Relaxed surfaces of GeTiSe (P4/nmm)

Miller indices refer to the conventional cell with roughly a = 3.6 Å, c = 7.8 Å. A slab's termination, or an adsorbate's site, needn't be the most stable one. Unless it was free, the lattice is the bulk crystal's, which may come from another functional.

A (001) slab (4 Ge, 4 Se and 4 Ti atoms), relaxed in r2SCAN+rVV10:
12
Lattice="3.5873 0 0 0 3.5873 0 0 0 28.5406" pbc="T T F"
Se 2.691 2.691 7.252
Ti 0.897 0.897 8.288
Ge 2.691 0.897 10.332
Ge 0.897 2.691 10.332
Ti 2.691 2.691 12.407
Se 0.897 0.897 13.316
Se 2.691 2.691 15.225
Ti 0.897 0.897 16.134
Ge 2.691 0.897 18.208
Ge 0.897 2.691 18.208
Ti 2.691 2.691 20.253
Se 0.897 0.897 21.288

A (111) slab (10 Ge, 10 Se and 10 Ti atoms), relaxed in r2SCAN+rVV10:
30
Lattice="5.0733 0 0 2.5366 8.276 0 0 0 25.5038" pbc="T T F"
Se 2.537 2.342 7.525
Ti 5.073 1.548 7.761
Ge 3.806 7.47 7.76
Ge 6.341 7.47 7.76
Se 5.073 4.243 8.148
Ti 2.537 5.013 8.603
Ti 2.537 0.811 9.822
Se 5.073 1.66 10.183
Ge 3.808 6.724 10.253
Ge 6.339 6.724 10.253
Se 2.537 3.476 10.643
Ti 5.073 4.336 10.893
Ti 5.073 0.004 12.212
Se 2.537 0.888 12.446
Ge 3.807 5.944 12.752
Ge 6.339 5.944 12.752
Se 5.073 2.723 13.058
Ti 2.537 3.607 13.292
Ti 5.073 7.552 14.61
Se 5.073 0.135 14.861
Se 2.537 1.952 15.321
Ge 3.808 5.163 15.251
Ge 6.339 5.163 15.251
Ti 5.073 2.8 15.682
Ti 2.537 6.875 16.901
Se 5.073 7.645 17.356
Ti 2.537 2.063 17.743
Ge 3.806 4.418 17.744
Ge 6.341 4.418 17.744
Se 5.073 1.269 17.979

A (212) slab (14 Ge, 14 Se and 14 Ti atoms), relaxed in r2SCAN+rVV10:
42
Lattice="8.0215 0 0 1.6043 8.5061 0 0 0 25.0799" pbc="T T F"
Se 8.498 7.199 7.351
Ge 7.645 2.194 7.512
Ti 2.65 8.247 8.157
Ge 1.991 2.244 8.333
Ti 8.596 4.683 8.585
Se 5.191 7.793 8.693
Se 2.917 5.631 8.79
Ge 4.407 2.577 8.968
Ti 6.001 0.384 9.25
Ge 6.798 2.96 9.784
Ti 5.149 5.191 10.014
Se 7.588 6.28 10.296
Se 1.954 8.355 10.462
Ge 1.202 3.162 10.643
Ti 2.81 0.937 10.744
Ge 3.62 3.453 11.37
Ti 2.007 5.726 11.388
Se 5.222 0.433 11.765
Se 4.399 6.863 11.815
Ti 7.604 1.595 12.239
Ge 6.007 3.776 12.163
Ti 6.834 6.272 12.841
Ge 8.432 4.091 12.917
Se 2.018 1.004 13.265
Se 9.217 7.435 13.315
Ti 4.41 2.141 13.692
Ge 2.798 4.414 13.71
Ti 3.607 6.93 14.336
Ge 5.215 4.705 14.437
Se 6.068 8.018 14.617
Se 6.851 1.587 14.784
Ti 1.269 2.676 15.066
Ge 7.64 4.907 15.296
Ti 8.438 7.484 15.83
Ge 2.01 5.29 16.112
Se 3.5 2.236 16.29
Se 1.227 0.074 16.387
Ti 5.842 3.184 16.495
Ge 4.427 5.623 16.747
Ti 5.372 8.126 16.922
Ge 6.794 5.673 17.568
Se 5.941 0.669 17.728

A (211) slab (14 Ge, 14 Se and 14 Ti atoms), relaxed in r2SCAN+rVV10:
42
Lattice="8.0215 0 0 -3.2086 8.0394 0 0 0 25.3004" pbc="T T F"
Se 3.696 5.877 7.31
Ge 5.116 1.036 7.449
Ge 7.581 1.028 8.119
Ti 3.802 3.301 8.202
Ti -2.178 6.794 8.307
Se 6.143 4.101 8.515
Ge 1.976 1.293 8.803
Se 0.352 6.209 8.791
Ti 2.754 7.205 9.484
Ti 0.361 3.462 9.642
Ge 4.392 1.347 9.851
Se 2.768 4.489 10.135
Ge 6.824 1.513 10.595
Se 5.182 6.482 10.618
Ti 5.217 3.738 11.087
Ti -0.394 7.522 11.084
Ge 1.21 1.665 11.428
Se -0.409 4.776 11.699
Se 2.005 6.818 12.022
Ge 3.596 1.843 12.278
Ti 2.035 4.013 12.617
Ti 4.383 7.868 12.683
Ge 6.03 1.999 13.023
Se 4.413 5.063 13.279
Se -1.195 7.105 13.602
Ge 0.394 2.177 13.873
Ti 4.408 0.104 14.213
Ti -1.211 4.359 14.216
Ge 2.802 2.329 14.706
Se 1.235 5.399 14.683
Se 3.649 7.392 15.165
Ge 5.234 2.494 15.45
Ti 1.243 0.38 15.658
Ti 3.664 4.676 15.816
Ge -0.371 2.548 16.498
Se -1.956 5.672 16.509
Se 0.274 7.78 16.785
Ti 0.573 5.088 16.993
Ti 5.824 0.541 17.098
Ge 2.045 2.814 17.181
Ge 4.51 2.806 17.851
Se 2.721 6.004 17.99

A (215) slab (20 Ge, 20 Se and 20 Ti atoms), relaxed in r2SCAN+rVV10:
60
Lattice="8.0215 0 0 0 11.2429 0 0 0 26.261" pbc="T T F"
Ge 4.525 5.18 7.27
Se 7.657 8.829 7.448
Ti 5.447 7.725 7.773
Se 3.869 2.901 7.857
Ge 6.857 5.421 8.248
Se 4.269 9.888 8.36
Ge 1.225 5.998 8.694
Ti 1.916 8.677 8.775
Ti 6.058 3.151 9.089
Ge 3.603 6.565 9.361
Se 1.203 11.008 9.557
Se 0.453 2.927 9.693
Ti 6.853 9.703 9.748
Ti 2.721 4.149 9.892
Ge 6.014 7.095 10.128
Se 5.953 0.83 10.486
Ge 0.422 7.632 10.624
Ti 3.557 10.816 10.807
Ti 7.611 5.141 11.021
Se 5.146 4.033 11.127
Ge 2.809 8.248 11.215
Se 2.827 1.957 11.674
Ge 5.219 8.86 11.758
Ti 0.409 0.78 11.863
Se 2.008 5.082 12.181
Ti 4.407 6.336 12.199
Ge 7.627 9.413 12.321
Se 7.623 3.127 12.882
Ge 2.003 9.994 12.865
Ti 5.21 1.946 12.987
Ti 1.207 7.414 13.274
Se 6.816 6.234 13.379
Ge 4.414 10.61 13.396
Ge 6.811 11.19 13.94
Ti 2.01 3.025 14.062
Se 4.409 4.278 14.08
Ti 6.009 8.58 14.398
Ge 1.198 0.5 14.503
Se 3.59 7.403 14.587
Ge 3.608 1.112 15.046
Se 1.271 5.327 15.134
Ti 6.828 4.219 15.24
Ti 2.86 9.787 15.454
Ge 5.996 1.728 15.637
Se 0.465 8.53 15.775
Ge 0.403 2.265 16.133
Ti 3.696 5.212 16.369
Ti 7.586 10.9 16.513
Se 5.965 6.433 16.568
Se 5.214 9.595 16.704
Ge 2.814 2.796 16.9
Ti 0.36 6.21 17.172
Ti 4.501 0.684 17.486
Ge 5.192 3.362 17.567
Se 2.148 10.716 17.901
Ge 7.582 3.939 18.013
Se 2.548 6.46 18.404
Ti 0.97 1.636 18.488
Se 6.782 0.531 18.813
Ge 1.893 4.181 18.991

A (113) slab (12 Ge, 12 Se and 12 Ti atoms), relaxed in r2SCAN+rVV10:
36
Lattice="5.0733 0 0 2.5366 10.953 0 0 0 26.1405" pbc="T T F"
Se 5.073 2.493 7.463
Ti 2.537 3.171 8.182
Ge 3.801 5.671 8.346
Ge 6.345 5.671 8.346
Se 2.537 0.827 9.143
Ti 2.537 7.765 9.329
Se 5.073 8.506 9.484
Ti 5.073 1.568 9.816
Ge 1.27 3.971 10.332
Ge 3.803 3.971 10.332
Se 2.537 10.089 10.827
Ti 5.073 6.239 10.945
Se 2.537 6.859 11.578
Ti 5.073 10.72 11.562
Ge 1.27 2.16 12.172
Ge 3.804 2.16 12.172
Se 5.073 8.324 12.747
Ti 2.537 4.485 12.766
Se 5.073 5.149 13.394
Ti 2.537 8.988 13.375
Ge 1.267 0.36 13.968
Ge 3.806 0.36 13.968
Ti 5.073 2.752 14.578
Se 2.537 6.614 14.563
Ti 5.073 7.233 15.195
Se 2.537 3.383 15.313
Ge 3.803 9.502 15.809
Ge 6.344 9.502 15.809
Ti 2.537 0.952 16.325
Se 5.073 4.966 16.656
Ti 2.537 5.708 16.812
Se 5.073 1.692 16.997
Ge 3.801 7.802 17.794
Ge 6.345 7.802 17.794
Ti 2.537 10.302 17.959
Se 2.537 0.026 18.677

A (101) slab (10 Ge, 10 Se and 10 Ti atoms), relaxed in r2SCAN+rVV10:
30
Lattice="3.5873 0 0 0 8.6561 0 0 0 30.185" pbc="T T F"
Se 2.691 1.572 7.346
Ge 2.691 6.615 7.454
Ti 0.897 0.094 8.6
Ti 2.691 3.984 8.691
Ge 0.897 6.042 9.142
Se 0.897 2.545 9.85
Se 2.691 0.08 10.596
Ge 2.691 5.322 10.959
Ti 2.691 2.66 11.832
Ti 0.897 7.191 11.836
Ge 0.897 4.58 12.611
Se 0.897 1.091 13.061
Se 2.691 7.275 13.868
Ge 2.691 3.825 14.277
Ti 2.691 1.182 15.078
Ti 0.897 5.724 15.107
Ge 0.897 3.08 15.908
Se 0.897 8.286 16.317
Se 2.691 5.814 17.124
Ge 2.691 2.325 17.574
Ti 2.691 8.371 18.349
Ti 0.897 4.245 18.353
Ge 0.897 1.583 19.226
Se 0.897 6.826 19.589
Se 2.691 4.36 20.335
Ge 2.691 0.863 21.043
Ti 0.897 2.921 21.494
Ti 2.691 6.811 21.585
Ge 0.897 0.291 22.731
Se 0.897 5.334 22.839

A (313) slab (20 Ge, 20 Se and 20 Ti atoms), relaxed in r2SCAN+rVV10:
60
Lattice="8.6561 0 0 -1.4867 11.2463 0 0 0 25.8733" pbc="T T F"
Se 0.042 9.777 7.396
Ge 5.092 9.904 7.507
Ti 0.07 0.357 8.427
Se 0.047 6.317 8.364
Ge 5.119 6.337 8.512
Ge 6.084 0.8 8.678
Ti 2.487 10.176 8.677
Se 2.589 1.018 9.147
Ti 7.247 8.357 9.11
Se 0.049 2.847 9.283
Ge 5.315 3.007 9.584
Ge 4.54 8.55 9.597
Ti 2.475 6.717 9.678
Ti 7.183 4.966 10.078
Se 1.059 8.757 10.27
Se -1.401 10.606 10.623
Ti 2.599 3.119 10.65
Ge 4.498 5.172 10.679
Ge 3.847 10.796 10.83
Ti 7.221 1.52 11.176
Se 1.079 5.257 11.227
Se 7.249 7.241 11.506
Ti 1.172 11.042 11.624
Ge 4.597 1.765 11.829
Ge 3.812 7.36 11.876
Ti 5.675 9.296 12.223
Se 1.1 1.842 12.303
Se 7.27 3.842 12.481
Ti 1.187 7.591 12.684
Ge 3.836 3.94 12.917
Ge 3.069 9.56 12.956
Ti 5.719 5.908 13.189
Se -0.365 9.658 13.393
Se 7.292 0.411 13.57
Ti 1.23 4.204 13.65
Ge 3.795 0.489 14.044
Ge 3.093 6.139 13.998
Ti 5.734 2.458 14.249
Se -0.343 6.259 14.368
Se 5.826 8.243 14.646
Ti 1.171 0.734 14.697
Ge 3.059 2.704 15.044
Ge 2.407 8.328 15.195
Ti 4.307 10.381 15.223
Se -0.35 2.894 15.25
Se 5.846 4.743 15.603
Ti -0.278 8.534 15.795
Ti 4.43 6.783 16.195
Ge 2.365 4.95 16.276
Ge 1.59 10.493 16.29
Se 6.857 10.653 16.59
Se 5.803 1.236 16.726
Ti -0.341 5.143 16.764
Ge 2.308 1.453 17.196
Ti 4.418 3.324 17.196
Ti 8.322 1.897 17.446
Ge 1.786 7.163 17.361
Se 6.858 7.183 17.509
Ge 1.814 3.596 18.366
Se 6.863 3.723 18.478

A (312) slab (20 Ge, 20 Se and 20 Ti atoms), relaxed in r2SCAN+rVV10:
60
Lattice="9.37 0 0 3.8763 9.9252 0 0 0 26.131" pbc="T T F"
Se 6.968 0.526 7.362
Ge 0.851 1.831 7.984
Ge 7.427 6.81 8.023
Se 5.512 3.653 8.393
Ti 8.682 9.187 8.445
Ti 12.727 9.231 8.546
Ge 6.006 9.793 8.909
Ge 8.659 4.807 9.001
Se 10.58 7.657 8.99
Ti 7.577 2.306 9.297
Ti 3.282 2.374 9.405
Se 4.133 6.872 9.393
Se 5.32 0.981 10.18
Ge 10.103 3.071 10.184
Ti 6.214 5.399 10.281
Ge 7.289 7.924 10.284
Ti 11.161 5.602 10.456
Se 8.257 0.099 10.744
Se 3.884 4.137 11.145
Ge 8.667 6.07 11.326
Ge 2.057 1.124 11.356
Ti 4.893 8.524 11.446
Ti 9.767 8.636 11.447
Se 6.873 3.168 11.714
Se 11.879 7.246 12.281
Ti 4.506 1.84 12.54
Ge 10.053 4.289 12.544
Ge 7.313 9.255 12.542
Ti 9.009 1.789 12.561
Se 5.495 6.268 12.725
Se 6.622 0.439 13.406
Ge 2.064 2.418 13.587
Ti 3.107 4.918 13.57
Ti 7.611 4.867 13.591
Ge 8.68 7.377 13.589
Se 4.114 9.386 13.85
Se 5.244 3.539 14.417
Ti 6.226 7.996 14.684
Ti 11.101 8.108 14.685
Ge 3.45 0.637 14.805
Ge 10.06 5.583 14.775
Se 8.233 2.57 14.986
Se 3.859 6.608 15.387
Ti 0.956 1.105 15.675
Ge 8.705 8.708 15.847
Ti 5.903 1.308 15.85
Ge 2.013 3.635 15.947
Se 6.797 5.726 15.951
Ti 8.835 4.333 16.726
Se 11.86 9.76 16.738
Ti 4.54 4.401 16.834
Ge 3.458 1.9 17.13
Se 5.413 8.975 17.141
Ge 9.987 6.839 17.222
Ti 3.266 7.401 17.585
Se 6.605 3.054 17.738
Ti 7.311 7.445 17.686
Ge 11.266 4.876 18.147
Ge 8.567 9.822 18.108
Se 5.149 6.181 18.769

A (302) slab (18 Ge, 18 Se and 18 Ti atoms), relaxed in r2SCAN+rVV10:
54
Lattice="3.5873 0 0 0 24.6982 0 0 0 26.1263" pbc="T T F"
Se 2.691 1.905 7.442
Ge 2.691 23.12 8.071
Ge 0.897 6.374 8.467
Se 2.691 18.262 8.477
Ti 2.691 4.31 8.571
Ti 0.897 0.65 8.922
Ge 2.691 14.694 8.996
Se 2.691 9.731 9.457
Ti 2.691 20.721 9.598
Ge 0.897 22.79 9.821
Se 0.897 3.167 9.912
Ti 0.897 16.932 9.894
Ge 2.691 6.273 10.29
Ti 2.691 12.236 10.525
Ge 0.897 14.321 10.737
Se 2.691 0.898 10.917
Ti 0.897 8.35 10.858
Se 0.897 19.468 10.91
Ge 2.691 22.303 11.736
Ti 2.691 3.638 11.788
Se 0.897 10.954 11.835
Se 2.691 17.153 11.872
Ge 0.897 5.697 12.169
Ti 0.897 24.262 12.323
Ge 2.691 13.82 12.649
Se 2.691 8.627 12.874
Ti 2.691 19.824 12.874
Se 0.897 2.281 13.252
Ti 0.897 15.782 13.252
Ge 0.897 21.786 13.477
Ti 2.691 11.343 13.804
Ge 2.691 5.211 13.958
Ti 0.897 7.269 14.338
Se 0.897 18.453 14.255
Se 2.691 24.651 14.291
Ge 0.897 13.303 14.39
Se 0.897 10.009 15.209
Se 2.691 16.137 15.217
Ti 2.691 2.558 15.268
Ge 2.691 21.285 15.389
Ti 0.897 23.37 15.602
Ge 0.897 4.635 15.836
Se 2.691 7.741 16.214
Ti 2.691 18.673 16.233
Ge 2.691 12.816 16.305
Ti 0.897 14.885 16.528
Se 0.897 1.176 16.669
Ge 0.897 20.912 17.13
Ti 2.691 10.258 17.204
Ti 0.897 6.597 17.555
Se 0.897 17.344 17.649
Ge 2.691 4.533 17.659
Ge 0.897 12.486 18.056
Se 0.897 9.002 18.684
